Relaxed structures from a DFT study of these cases:
- tricarbonyl(cycloheptatriene)molybdenum adsorbed on a full inhibitor layer of acetic acid (bound by AcOH → C2H3O2* + ½ H2; 7.4 per nm²) on bare W(110)
- the reaction [C2H3O2]* + Mo(cht)(CO)3 → [C2H3O2]Mo(cht)(CO)2* + CO (Mo(cht)(CO)3 = tricarbonyl(cycloheptatriene)molybdenum) at a full inhibitor layer of acetic acid (bound by AcOH → C2H3O2* + ½ H2; 7.4 per nm²) on bare W(110)
- the reaction Mo(cht)(CO)3 → Mo(cht)(CO)2* + CO* (Mo(cht)(CO)3 = tricarbonyl(cycloheptatriene)molybdenum) at a full inhibitor layer of acetic acid (bound by AcOH → C2H3O2* + ½ H2; 7.4 per nm²) on bare W(110)
- the reaction Mo(cht)(CO)3 → C10H7MoO3* + H* (by C-H scission; Mo(cht)(CO)3 = tricarbonyl(cycloheptatriene)molybdenum) at a full inhibitor layer of acetic acid (bound by AcOH → C2H3O2* + ½ H2; 7.4 per nm²) on bare W(110)
- tricarbonyl(cycloheptatriene)molybdenum adsorbed on a full inhibitor layer of acetic acid (bound by AcOH → C2H3O2* + ½ H2; 7.4 per nm²), less one molecule per cell, on bare W(110)
- the reaction Mo(cht)(CO)3 → Mo(cht)(CO)2* + CO* (Mo(cht)(CO)3 = tricarbonyl(cycloheptatriene)molybdenum) at a full inhibitor layer of acetic acid (bound by AcOH → C2H3O2* + ½ H2; 7.4 per nm²), less one molecule per cell, on bare W(110)
- the reaction [C2H3O2]* + Mo(cht)(CO)3 → [C2H3O2]Mo(cht)(CO)2* + CO (Mo(cht)(CO)3 = tricarbonyl(cycloheptatriene)molybdenum) at a full inhibitor layer of acetic acid (bound by AcOH → C2H3O2* + ½ H2; 7.4 per nm²), less one molecule per cell, on bare W(110)
- the reaction Mo(cht)(CO)3 → C10H7MoO3* + H* (by C-H scission; Mo(cht)(CO)3 = tricarbonyl(cycloheptatriene)molybdenum) at a full inhibitor layer of acetic acid (bound by AcOH → C2H3O2* + ½ H2; 7.4 per nm²), less one molecule per cell, on bare W(110)

They can include metastable forms and reference structures, such as a clean host or a free molecule. Learned potentials proposed many of the starting structures, and made any amorphous part.

A slab (C32H41MoO25W84), relaxed in r2SCAN+rVV10 with the first 42 atoms held:
183
Lattice="12.9382 0 0 -5.9863 11.47 0 0 0 30" pbc="T T F"
W 3.862 0.273 6
W 11.586 0.819 6
W 6.373 1.365 6
W 1.159 1.912 6
W 8.883 2.458 6
W 3.669 3.004 6
W -1.545 3.55 6
W 6.179 4.096 6
W 0.965 4.643 6
W 8.69 5.189 6
W 3.476 5.735 6
W -1.738 6.281 6
W 5.986 6.827 6
W 0.772 7.374 6
W 8.497 7.92 6
W 3.283 8.466 6
W -1.931 9.012 6
W 5.793 9.558 6
W 0.579 10.104 6
W -4.635 10.651 6
W 3.09 11.197 6
W 0 0 8.235
W 7.724 0.546 8.235
W 2.51 1.092 8.235
W 10.235 1.639 8.235
W 5.021 2.185 8.235
W -0.193 2.731 8.235
W 7.531 3.277 8.235
W 2.317 3.823 8.235
W 10.042 4.37 8.235
W 4.828 4.916 8.235
W -0.386 5.462 8.235
W 7.338 6.008 8.235
W 2.124 6.554 8.235
W -3.09 7.101 8.235
W 4.635 7.647 8.235
W -0.579 8.193 8.235
W 7.145 8.739 8.235
W 1.931 9.285 8.235
W -3.283 9.832 8.235
W 4.441 10.378 8.235
W -0.772 10.924 8.235
W -1.928 9.012 10.449
W 3.856 0.274 10.465
W 11.586 0.814 10.457
W 6.37 1.364 10.481
W 1.159 1.917 10.459
W 8.881 2.455 10.459
W 3.673 3.012 10.469
W -1.554 3.553 10.45
W 6.172 4.092 10.477
W 0.973 4.64 10.464
W 8.68 5.191 10.458
W 3.482 5.73 10.469
W -1.729 6.286 10.455
W 5.978 6.824 10.472
W 0.777 7.37 10.476
W 8.5 7.92 10.455
W 3.282 8.463 10.466
W 5.797 9.564 10.472
W 0.578 10.106 10.461
W -4.628 10.652 10.46
W 3.089 11.195 10.454
W -0.214 2.735 12.633
W 10.037 4.368 12.64
W 12.924 0.024 12.66
W 7.729 0.522 12.68
W 2.528 1.081 12.669
W 10.195 1.659 12.663
W 5.024 2.178 12.69
W 7.513 3.269 12.671
W 2.292 3.831 12.691
W -0.399 5.474 12.656
W 7.36 5.981 12.659
W 2.142 6.543 12.681
W -3.094 7.121 12.653
W 4.667 7.654 12.671
W -0.581 8.185 12.682
W 7.154 8.763 12.652
W 1.97 9.258 12.661
W -3.29 9.828 12.679
W 4.441 10.405 12.676
W -0.753 10.889 12.656
W 4.812 4.927 12.771
O 12.711 0.016 14.727
O 2.527 0.827 14.746
O 10.15 1.945 14.738
O -0.119 2.85 14.701
O 7.331 3.118 14.74
O 1.949 3.651 14.736
O 9.978 4.163 14.712
O 4.813 4.988 14.745
O -0.43 5.682 14.722
O 7.652 6.07 14.704
O -3.264 6.984 14.708
O 6.965 8.691 14.719
O 2.053 9.015 14.724
O -3.272 10.075 14.739
O 4.65 10.678 14.749
O -0.54 10.893 14.719
O 7.513 0.254 14.76
O 5.284 2.242 14.773
O 2.253 6.801 14.767
O -0.619 7.901 14.757
O 4.905 7.854 14.754
C 10.007 3.056 15.325
C 0.907 3.244 15.326
C 8.656 6.528 15.314
C -0.587 6.778 15.34
C 2.267 7.931 15.343
C 5.925 8.317 15.345
C -3.34 11.184 15.341
C 0.533 11.179 15.329
C 5.643 11.211 15.328
C 6.331 2.65 15.362
C 4.854 5.049 16.04
H 3.566 3.39 16.384
H 2.823 4.961 16.566
O 5.754 5.6 16.667
C 11.534 0.116 16.771
H 11.674 1.193 16.83
C 9.845 3.096 16.812
C 0.858 3.206 16.822
C 3.728 4.393 16.772
C 8.673 6.572 16.807
C -0.72 6.706 16.826
C 2.559 8.006 16.805
C 5.908 8.475 16.829
H 0.381 9.743 16.847
C 0.597 10.809 16.776
C -3.289 11.188 16.835
C 6.426 2.559 16.854
H 2.969 8.984 17.039
H 7.25 1.895 17.114
H -0.106 2.832 17.149
H 9.014 3.755 17.053
H -1.431 5.919 17.075
H 3.258 7.223 17.092
H 8.895 7.594 17.121
H 5.083 9.118 17.121
H 3.292 0.564 17.181
H 9.664 2.105 17.218
H 1.647 2.556 17.202
H 1.021 4.197 17.244
H 9.482 5.941 17.174
H 7.724 6.234 17.206
H -1.052 7.657 17.238
H 6.85 8.904 17.165
H -2.871 10.252 17.201
H 1.576 11.02 17.2
H -4.303 11.309 17.225
H 4.582 11.315 17.19
H 5.499 2.181 17.278
H 6.643 3.545 17.263
H 10.746 3.517 17.268
H 0.233 6.42 17.273
H 5.747 7.501 17.285
H 6.345 11.12 17.348
H -0.178 11.334 17.336
H 1.648 7.879 17.392
H 3.93 4.388 17.842
H 5.717 5.596 18.789
O 1.796 5.831 19.28
O 3.804 9.892 19.397
H 6.672 7.623 19.515
C 5.757 5.759 19.863
C 2.628 6.371 19.876
C 3.914 8.88 19.951
H 5.064 3.776 20.167
C 6.3 6.954 20.285
C 5.485 4.583 20.767
Mo 4.044 7.203 20.97
H 6.418 4.2 21.203
C 6.302 7.501 21.611
H 6.818 8.446 21.735
C 4.498 4.951 21.846
H 3.674 4.269 22.02
C 2.623 8.001 22.063
C 5.596 7.041 22.733
O 1.791 8.512 22.682
C 4.713 5.913 22.814
H 5.64 7.671 23.612
H 4.066 5.901 23.684

A slab (C32H41MoO25W84), relaxed in r2SCAN+rVV10 with the first 42 atoms held:
183
Lattice="12.9382 0 0 -5.9863 11.47 0 0 0 30" pbc="T T F"
W 3.862 0.273 6
W 11.586 0.819 6
W 6.373 1.365 6
W 1.159 1.912 6
W 8.883 2.458 6
W 3.669 3.004 6
W -1.545 3.55 6
W 6.179 4.096 6
W 0.965 4.643 6
W 8.69 5.189 6
W 3.476 5.735 6
W -1.738 6.281 6
W 5.986 6.827 6
W 0.772 7.374 6
W 8.497 7.92 6
W 3.283 8.466 6
W -1.931 9.012 6
W 5.793 9.558 6
W 0.579 10.104 6
W -4.635 10.651 6
W 3.09 11.197 6
W 0 0 8.235
W 7.724 0.546 8.235
W 2.51 1.092 8.235
W 10.235 1.639 8.235
W 5.021 2.185 8.235
W -0.193 2.731 8.235
W 7.531 3.277 8.235
W 2.317 3.823 8.235
W 10.042 4.37 8.235
W 4.828 4.916 8.235
W -0.386 5.462 8.235
W 7.338 6.008 8.235
W 2.124 6.554 8.235
W -3.09 7.101 8.235
W 4.635 7.647 8.235
W -0.579 8.193 8.235
W 7.145 8.739 8.235
W 1.931 9.285 8.235
W -3.283 9.832 8.235
W 4.441 10.378 8.235
W -0.772 10.924 8.235
W -1.554 3.553 10.45
W -1.928 9.012 10.45
W 3.857 0.274 10.466
W 11.586 0.814 10.457
W 6.37 1.364 10.481
W 1.159 1.918 10.459
W 8.881 2.456 10.459
W 3.673 3.012 10.469
W 6.171 4.092 10.477
W 0.973 4.64 10.463
W 8.68 5.192 10.458
W 3.483 5.73 10.469
W -1.729 6.286 10.455
W 5.978 6.824 10.472
W 0.776 7.371 10.476
W 8.5 7.92 10.456
W 3.282 8.463 10.466
W 5.796 9.564 10.473
W 0.578 10.106 10.461
W -4.628 10.652 10.46
W 3.089 11.195 10.454
W -0.214 2.735 12.633
W 10.037 4.37 12.639
W -0.014 0.025 12.659
W 7.729 0.522 12.68
W 2.529 1.083 12.669
W 10.195 1.66 12.662
W 5.024 2.177 12.69
W 7.513 3.269 12.67
W 2.293 3.832 12.691
W -0.4 5.474 12.655
W 7.359 5.981 12.659
W 2.141 6.542 12.68
W -3.095 7.121 12.653
W 4.666 7.653 12.671
W -0.581 8.186 12.681
W 7.153 8.763 12.653
W 1.971 9.258 12.661
W -3.291 9.829 12.68
W 4.441 10.404 12.676
W -0.753 10.888 12.657
W 4.812 4.926 12.774
O 12.711 0.018 14.726
O 2.524 0.83 14.745
O 10.151 1.948 14.738
O -0.119 2.851 14.7
O 7.334 3.117 14.739
O 1.948 3.657 14.735
O 9.979 4.166 14.71
O 4.817 4.987 14.749
O -0.432 5.683 14.722
O 7.649 6.069 14.706
O -3.268 6.987 14.709
O 6.961 8.691 14.72
O 2.051 9.011 14.723
O -3.274 10.077 14.74
O 4.649 10.681 14.75
O -0.538 10.891 14.72
O 7.515 0.252 14.76
O 5.288 2.239 14.773
O 2.25 6.796 14.763
O -0.621 7.902 14.756
O 4.901 7.856 14.754
C 10.008 3.06 15.324
C 0.906 3.25 15.326
C 8.652 6.531 15.316
C -0.59 6.778 15.339
C 2.263 7.925 15.341
C 5.92 8.319 15.345
C -3.346 11.187 15.341
C 0.535 11.176 15.33
C 5.643 11.215 15.327
C 6.335 2.647 15.361
C 4.857 5.039 16.044
H 3.576 3.363 16.357
H 2.838 4.929 16.6
O 5.742 5.607 16.677
C 11.537 0.124 16.769
H 11.683 1.2 16.824
C 9.847 3.103 16.81
C 0.853 3.219 16.821
C 3.745 4.354 16.772
C 8.667 6.577 16.808
C -0.732 6.708 16.825
C 2.552 7.995 16.803
C 5.899 8.481 16.829
H 0.38 9.739 16.847
C 0.603 10.803 16.776
C -3.299 11.196 16.836
C 6.433 2.553 16.852
H 9.005 3.751 17.048
H 2.961 8.973 17.041
H 7.261 1.894 17.109
H -0.113 2.848 17.147
H -1.453 5.929 17.069
H 3.252 7.211 17.086
H 8.919 7.591 17.123
H 5.076 9.13 17.116
H 3.336 0.535 17.176
H 9.678 2.111 17.219
H 1.64 2.57 17.208
H 1.016 4.211 17.238
H 9.453 5.92 17.178
H 7.707 6.266 17.205
H -1.057 7.662 17.234
H 6.842 8.905 17.167
H -2.944 10.239 17.211
H 1.586 11.006 17.197
H 4.583 11.33 17.189
H -4.303 11.391 17.221
H 5.509 2.169 17.278
H 6.644 3.541 17.263
H 10.74 3.538 17.265
H 0.215 6.412 17.278
H 5.731 7.509 17.286
H 6.346 11.125 17.346
H -0.165 11.333 17.341
H 1.641 7.865 17.389
H 3.965 4.318 17.839
H 5.703 5.67 18.83
O 1.821 5.786 19.275
O 3.662 9.928 19.357
H 6.592 7.752 19.501
C 5.742 5.866 19.898
C 2.618 6.368 19.878
C 3.802 8.925 19.92
H 5.153 3.857 20.266
C 6.245 7.089 20.288
C 5.53 4.705 20.838
Mo 3.99 7.274 20.969
H 6.48 4.389 21.287
C 6.234 7.665 21.601
H 6.719 8.629 21.701
C 4.525 5.059 21.906
C 2.539 8.051 22.04
H 3.725 4.352 22.093
O 1.683 8.543 22.642
C 5.547 7.207 22.737
C 4.701 6.055 22.847
H 5.572 7.861 23.601
H 4.052 6.044 23.716

A slab (C32H41MoO25W84), relaxed in r2SCAN+rVV10 with the first 42 atoms held:
183
Lattice="12.9382 0 0 -5.9863 11.47 0 0 0 30" pbc="T T F"
W 3.862 0.273 6
W 11.586 0.819 6
W 6.373 1.365 6
W 1.159 1.912 6
W 8.883 2.458 6
W 3.669 3.004 6
W -1.545 3.55 6
W 6.179 4.096 6
W 0.965 4.643 6
W 8.69 5.189 6
W 3.476 5.735 6
W -1.738 6.281 6
W 5.986 6.827 6
W 0.772 7.374 6
W 8.497 7.92 6
W 3.283 8.466 6
W -1.931 9.012 6
W 5.793 9.558 6
W 0.579 10.104 6
W -4.635 10.651 6
W 3.09 11.197 6
W 0 0 8.235
W 7.724 0.546 8.235
W 2.51 1.092 8.235
W 10.235 1.639 8.235
W 5.021 2.185 8.235
W -0.193 2.731 8.235
W 7.531 3.277 8.235
W 2.317 3.823 8.235
W 10.042 4.37 8.235
W 4.828 4.916 8.235
W -0.386 5.462 8.235
W 7.338 6.008 8.235
W 2.124 6.554 8.235
W -3.09 7.101 8.235
W 4.635 7.647 8.235
W -0.579 8.193 8.235
W 7.145 8.739 8.235
W 1.931 9.285 8.235
W -3.283 9.832 8.235
W 4.441 10.378 8.235
W -0.772 10.924 8.235
W -1.553 3.553 10.449
W -1.928 9.01 10.446
W 3.855 0.276 10.465
W 11.586 0.813 10.456
W 6.368 1.368 10.48
W 1.16 1.917 10.461
W 8.881 2.457 10.456
W 3.673 3.015 10.477
W 6.167 4.095 10.486
W 0.977 4.64 10.466
W 8.68 5.192 10.456
W 3.486 5.728 10.48
W -1.727 6.284 10.453
W 5.978 6.822 10.476
W 0.778 7.367 10.476
W 8.5 7.919 10.451
W 3.282 8.461 10.463
W 5.795 9.564 10.47
W 0.576 10.107 10.455
W -4.629 10.652 10.458
W 3.088 11.197 10.45
W -0.219 2.734 12.625
W 10.04 4.369 12.64
W -3.094 7.117 12.647
W 7.153 8.766 12.643
W 1.966 9.269 12.643
W -0.758 10.892 12.646
W 12.919 0.025 12.664
W 7.723 0.523 12.677
W 2.528 1.072 12.669
W 10.192 1.656 12.662
W 5.021 2.186 12.698
W 7.518 3.274 12.664
W 2.306 3.831 12.703
W -0.396 5.471 12.659
W 7.361 5.983 12.666
W 2.139 6.543 12.688
W 4.662 7.647 12.67
W -0.581 8.183 12.677
W -3.292 9.822 12.673
W 4.438 10.409 12.67
W 4.82 4.929 12.815
O 12.694 0.006 14.733
O 2.524 0.797 14.746
O 10.151 1.938 14.736
O -0.144 2.83 14.695
O 7.363 3.095 14.715
O 1.955 3.538 14.73
O 9.987 4.156 14.706
O -0.422 5.682 14.726
O 7.641 6.086 14.719
O -3.262 6.979 14.692
O 4.901 7.85 14.734
O 6.96 8.692 14.695
O 2.05 9.074 14.707
O -3.276 10.047 14.731
O 4.638 10.654 14.74
O -0.561 10.888 14.706
O 7.492 0.245 14.76
O 5.3 2.253 14.762
O 2.22 6.866 14.758
O -0.618 7.902 14.755
O 5.03 5.024 14.903
C 6.37 2.618 15.339
C 10.017 3.051 15.324
C 0.902 3.164 15.32
C 8.661 6.538 15.314
C -0.578 6.78 15.341
C 2.251 7.995 15.333
C 5.933 8.293 15.324
C -3.346 11.153 15.339
C 0.511 11.165 15.321
C 5.631 11.175 15.332
H 2.686 5.247 15.981
C 4.804 5.068 16.164
H 3.291 3.756 16.672
C 3.423 4.837 16.656
C 11.521 0.019 16.789
C 6.503 2.436 16.807
C 0.861 3.096 16.815
C 9.873 3.098 16.81
C 8.693 6.575 16.797
C -0.698 6.711 16.829
C 2.551 8.083 16.795
C 5.951 8.347 16.804
H 0.358 9.697 16.805
C 0.56 10.767 16.762
C -3.299 11.148 16.833
H 11.675 1.089 16.905
H 7.303 1.724 17.003
O 5.705 5.233 17.035
H 2.895 9.089 17.019
H -0.109 2.738 17.142
H 9.026 3.733 17.064
H -1.457 5.975 17.09
H 3.312 7.358 17.069
H 8.97 7.576 17.132
H 3.297 0.511 17.187
H 5.567 2.075 17.222
H 9.728 2.107 17.228
H 1.637 2.421 17.178
H 1.045 4.081 17.245
H 9.461 5.892 17.158
H 7.737 6.274 17.209
H 5.869 7.333 17.194
H 6.873 8.791 17.166
H 5.099 8.905 17.181
H -2.902 10.204 17.198
H 1.528 10.984 17.208
H 4.558 11.216 17.182
H -4.311 11.284 17.224
H 6.77 3.378 17.276
H 10.76 3.556 17.255
H 0.244 6.358 17.254
H -0.961 7.677 17.253
H -0.233 11.267 17.319
H 1.661 7.883 17.394
H 6.314 10.978 17.353
H 3.322 5.228 17.665
H 3.889 2.826 18.535
H 5.885 1.871 19.344
C 7.691 5.128 19.429
Mo 5.744 5.191 19.422
C 4.282 3.223 19.467
H 2.593 4.544 19.515
O 8.841 5.064 19.598
C 6.03 7.079 19.569
O 3.456 9.973 19.594
O 6.213 8.218 19.774
C 5.436 2.657 19.94
C 3.554 4.349 19.978
C 3.208 8.988 20.08
C 3.964 5.269 20.954
H 3.293 6.106 21.118
C 6.018 2.916 21.299
H 6.974 2.397 21.378
C 6.254 4.4 21.477
C 5.214 5.338 21.621
H 7.187 4.674 21.958
H 5.369 2.514 22.089
H 5.408 6.254 22.17

A slab (C31H41MoO24W84), relaxed in r2SCAN+rVV10 with the first 42 atoms held:
181
Lattice="12.9382 0 0 -5.9863 11.47 0 0 0 30" pbc="T T F"
W 3.862 0.273 6
W 11.586 0.819 6
W 6.373 1.365 6
W 1.159 1.912 6
W 8.883 2.458 6
W 3.669 3.004 6
W -1.545 3.55 6
W 6.179 4.096 6
W 0.965 4.643 6
W 8.69 5.189 6
W 3.476 5.735 6
W -1.738 6.281 6
W 5.986 6.827 6
W 0.772 7.374 6
W 8.497 7.92 6
W 3.283 8.466 6
W -1.931 9.012 6
W 5.793 9.558 6
W 0.579 10.104 6
W -4.635 10.651 6
W 3.09 11.197 6
W 0 0 8.235
W 7.724 0.546 8.235
W 2.51 1.092 8.235
W 10.235 1.639 8.235
W 5.021 2.185 8.235
W -0.193 2.731 8.235
W 7.531 3.277 8.235
W 2.317 3.823 8.235
W 10.042 4.37 8.235
W 4.828 4.916 8.235
W -0.386 5.462 8.235
W 7.338 6.008 8.235
W 2.124 6.554 8.235
W -3.09 7.101 8.235
W 4.635 7.647 8.235
W -0.579 8.193 8.235
W 7.145 8.739 8.235
W 1.931 9.285 8.235
W -3.283 9.832 8.235
W 4.441 10.378 8.235
W -0.772 10.924 8.235
W -1.553 3.553 10.449
W -1.928 9.01 10.446
W 3.855 0.276 10.465
W 11.586 0.813 10.456
W 6.368 1.368 10.48
W 1.16 1.917 10.461
W 8.881 2.456 10.456
W 3.673 3.015 10.477
W 6.167 4.095 10.485
W 0.977 4.64 10.466
W 8.68 5.192 10.456
W 3.486 5.728 10.481
W -1.727 6.284 10.454
W 5.978 6.822 10.476
W 0.778 7.368 10.477
W 8.5 7.919 10.451
W 3.281 8.461 10.464
W 5.795 9.564 10.47
W 0.577 10.107 10.456
W -4.629 10.653 10.457
W 3.088 11.197 10.45
W -0.22 2.734 12.624
W 10.04 4.368 12.639
W -3.094 7.117 12.647
W 7.154 8.766 12.641
W 1.966 9.269 12.645
W -0.758 10.892 12.646
W 12.919 0.024 12.664
W 7.723 0.523 12.677
W 2.528 1.072 12.669
W 10.192 1.656 12.662
W 5.021 2.186 12.697
W 7.518 3.274 12.663
W 2.305 3.831 12.703
W -0.395 5.471 12.659
W 7.361 5.983 12.665
W 2.14 6.543 12.69
W 4.662 7.647 12.67
W -0.58 8.183 12.678
W -3.291 9.822 12.673
W 4.439 10.409 12.67
W 4.819 4.929 12.816
O 12.695 0.004 14.734
O 2.526 0.796 14.746
O 10.15 1.938 14.736
O -0.148 2.828 14.694
O 7.363 3.097 14.714
O 1.953 3.532 14.729
O 9.986 4.156 14.706
O -0.422 5.682 14.726
O 7.64 6.084 14.718
O -3.263 6.977 14.692
O 4.906 7.85 14.734
O 6.966 8.692 14.692
O 2.055 9.077 14.712
O -3.274 10.045 14.73
O 4.639 10.653 14.74
O -0.562 10.889 14.705
O 7.492 0.247 14.76
O 5.3 2.254 14.762
O 2.223 6.869 14.76
O -0.618 7.901 14.756
O 5.026 5.025 14.905
C 6.37 2.621 15.339
C 10.017 3.051 15.324
C 0.899 3.158 15.319
C 8.66 6.534 15.313
C -0.578 6.779 15.341
C 2.255 7.997 15.337
C 5.939 8.292 15.323
C -3.341 11.152 15.339
C 0.51 11.167 15.32
C 5.632 11.172 15.332
H 2.676 5.239 15.979
C 4.794 5.067 16.165
H 3.285 3.746 16.663
C 3.413 4.828 16.653
C 11.523 0.013 16.79
C 6.502 2.442 16.807
C 0.859 3.086 16.813
C 9.873 3.098 16.811
C 8.692 6.564 16.796
C -0.699 6.709 16.829
C 2.554 8.077 16.801
C 5.961 8.342 16.802
H 0.356 9.701 16.806
C 0.559 10.771 16.762
C -3.289 11.144 16.833
H 11.663 1.085 16.906
H 7.304 1.732 17.004
O 5.691 5.235 17.04
H 2.894 9.081 17.04
H -0.11 2.723 17.14
H 9.028 3.734 17.067
H -1.459 5.973 17.088
H 3.317 7.352 17.068
H 8.96 7.566 17.136
H 3.283 0.523 17.187
H 5.568 2.079 17.222
H 9.726 2.105 17.227
H 1.638 2.413 17.175
H 1.039 4.071 17.246
H 9.465 5.886 17.155
H 7.737 6.255 17.205
H 5.89 7.326 17.188
H 6.879 8.795 17.163
H 5.104 8.888 17.184
H -2.863 10.21 17.192
H 1.526 10.987 17.206
H -4.303 11.248 17.227
H 4.565 11.197 17.185
H 6.767 3.385 17.275
H 10.764 3.551 17.255
H 0.243 6.355 17.254
H -0.962 7.675 17.254
H -0.233 11.272 17.319
H 1.664 7.866 17.395
H 6.325 10.982 17.35
H 3.308 5.214 17.663
H 3.904 2.801 18.526
H 5.918 1.887 19.341
Mo 5.701 5.201 19.428
C 7.652 5.206 19.45
C 4.287 3.205 19.46
H 2.569 4.489 19.503
O 8.801 5.177 19.632
C 5.895 7.105 19.574
O 6.007 8.251 19.773
C 5.452 2.663 19.936
C 3.531 4.312 19.97
C 3.918 5.238 20.952
H 3.226 6.058 21.117
C 6.02 2.929 21.3
H 6.987 2.432 21.382
C 6.221 4.417 21.485
C 5.162 5.332 21.627
H 7.147 4.71 21.97
H 5.377 2.509 22.085
H 5.333 6.25 22.18

A slab (C30H38MoO23W84), relaxed in r2SCAN+rVV10 with the first 42 atoms held:
176
Lattice="12.9382 0 0 -5.9863 11.47 0 0 0 32.5" pbc="T T F"
W 3.862 0.273 6
W 11.586 0.819 6
W 6.373 1.365 6
W 1.159 1.912 6
W 8.883 2.458 6
W 3.669 3.004 6
W -1.545 3.55 6
W 6.179 4.096 6
W 0.965 4.643 6
W 8.69 5.189 6
W 3.476 5.735 6
W -1.738 6.281 6
W 5.986 6.827 6
W 0.772 7.374 6
W 8.497 7.92 6
W 3.283 8.466 6
W -1.931 9.012 6
W 5.793 9.558 6
W 0.579 10.104 6
W -4.635 10.651 6
W 3.09 11.197 6
W 0 0 8.235
W 7.724 0.546 8.235
W 2.51 1.092 8.235
W 10.235 1.639 8.235
W 5.021 2.185 8.235
W -0.193 2.731 8.235
W 7.531 3.277 8.235
W 2.317 3.823 8.235
W 10.042 4.37 8.235
W 4.828 4.916 8.235
W -0.386 5.462 8.235
W 7.338 6.008 8.235
W 2.124 6.554 8.235
W -3.09 7.101 8.235
W 4.635 7.647 8.235
W -0.579 8.193 8.235
W 7.145 8.739 8.235
W 1.931 9.285 8.235
W -3.283 9.832 8.235
W 4.441 10.378 8.235
W -0.772 10.924 8.235
W 3.858 0.273 10.469
W 11.592 0.817 10.47
W 6.377 1.364 10.484
W 1.156 1.919 10.472
W 8.887 2.456 10.466
W 3.67 3.005 10.458
W -1.552 3.548 10.466
W 6.18 4.088 10.467
W 0.966 4.64 10.468
W 8.682 5.19 10.461
W 3.477 5.735 10.468
W -1.735 6.284 10.463
W 5.973 6.812 10.452
W 0.771 7.37 10.479
W 8.494 7.923 10.457
W 3.279 8.464 10.464
W -1.929 9.015 10.452
W 5.798 9.561 10.464
W 0.579 10.108 10.465
W -4.62 10.671 10.455
W 3.093 11.193 10.458
W 7.154 8.749 12.536
W 12.93 0 12.681
W 7.737 0.534 12.687
W 2.527 1.078 12.681
W 10.218 1.647 12.677
W 5.012 2.199 12.684
W -0.179 2.726 12.679
W 7.512 3.292 12.675
W 2.316 3.836 12.689
W 10.034 4.361 12.666
W 4.813 4.936 12.682
W -0.415 5.469 12.669
W 7.346 6.012 12.66
W 2.116 6.55 12.675
W -3.109 7.115 12.654
W 4.677 7.652 12.667
W -0.591 8.192 12.681
W 1.958 9.267 12.666
W -3.293 9.83 12.685
W 4.449 10.368 12.684
W -0.756 10.901 12.661
O 10.259 1.908 14.749
O 7.296 3.217 14.743
O 10.003 4.124 14.738
O 4.889 5.222 14.745
O -0.472 5.688 14.738
O -3.291 7.004 14.727
O 1.971 9.03 14.736
O -0.556 10.962 14.724
O 7.496 0.33 14.773
O 2.517 0.819 14.756
O 5.23 2.378 14.76
O 0.041 2.858 14.757
O 2.104 3.707 14.751
O 7.538 6.299 14.755
O 2.142 6.809 14.764
O 4.796 7.452 14.767
O -0.661 7.909 14.757
O -3.292 10.065 14.759
O 4.625 10.503 14.753
O 6.725 11.256 14.776
C 10.149 3.021 15.343
C 8.585 6.707 15.343
C -0.649 6.786 15.345
C 2.101 7.933 15.35
C 0.497 11.298 15.342
C 6.247 2.847 15.35
C 1.082 3.27 15.354
C 4.886 6.331 15.356
C 5.659 10.896 15.362
C -3.357 11.179 15.357
C 6.245 2.97 16.839
C 10.199 3.049 16.833
C 1.094 3.24 16.849
C 5.009 6.293 16.845
C -0.858 6.724 16.824
C 8.555 6.884 16.828
C 2.224 7.993 16.839
C 0.498 11.074 16.821
C 5.639 10.885 16.86
C -3.32 11.177 16.852
H -1.685 6.045 17.032
H 0.084 10.085 17.016
H 6.568 3.97 17.118
H 5.983 5.886 17.109
H 7.61 7.331 17.132
H -3.556 7.511 17.148
H 3.057 8.652 17.091
H 12.203 0.254 17.249
H 2.985 0.679 17.224
H 10.358 2.048 17.224
H 0.709 2.282 17.2
H 5.257 2.77 17.25
H 2.103 3.403 17.222
H 9.266 3.457 17.229
H -1.929 3.704 17.157
H 0.435 4.021 17.235
H -1.081 7.709 17.229
H 6.101 9.959 17.218
H -2.654 10.389 17.203
H 4.613 10.923 17.221
H -4.324 10.967 17.23
H 1.503 11.154 17.229
H 5.825 0.327 17.303
H 6.974 2.275 17.262
H 4.257 5.621 17.259
H 8.631 5.911 17.32
H 0.025 6.314 17.316
H 2.383 7.006 17.262
H 4.909 7.285 17.276
H 1.323 8.43 17.268
H 8.646 1.285 18.514
H 10.859 1.186 19.327
O 7.224 4.937 19.369
C 8.763 1.199 19.588
O -1.29 4.725 19.58
H 6.661 0.974 19.762
C 8.008 4.304 19.942
C 10.06 1.155 20.062
C 10.775 4.142 20.072
C 7.541 0.842 20.392
H 1.574 11.254 20.69
Mo 9.291 3.21 20.958
C 10.499 1.222 21.422
H 11.568 1.144 21.581
C 7.407 1.737 21.599
H 6.429 2.161 21.794
C 9.387 4.686 22.25
C 9.73 1.527 22.56
C 8.332 1.829 22.621
O 9.479 5.575 22.983
H 10.282 1.651 23.483
H 8.007 2.295 23.546
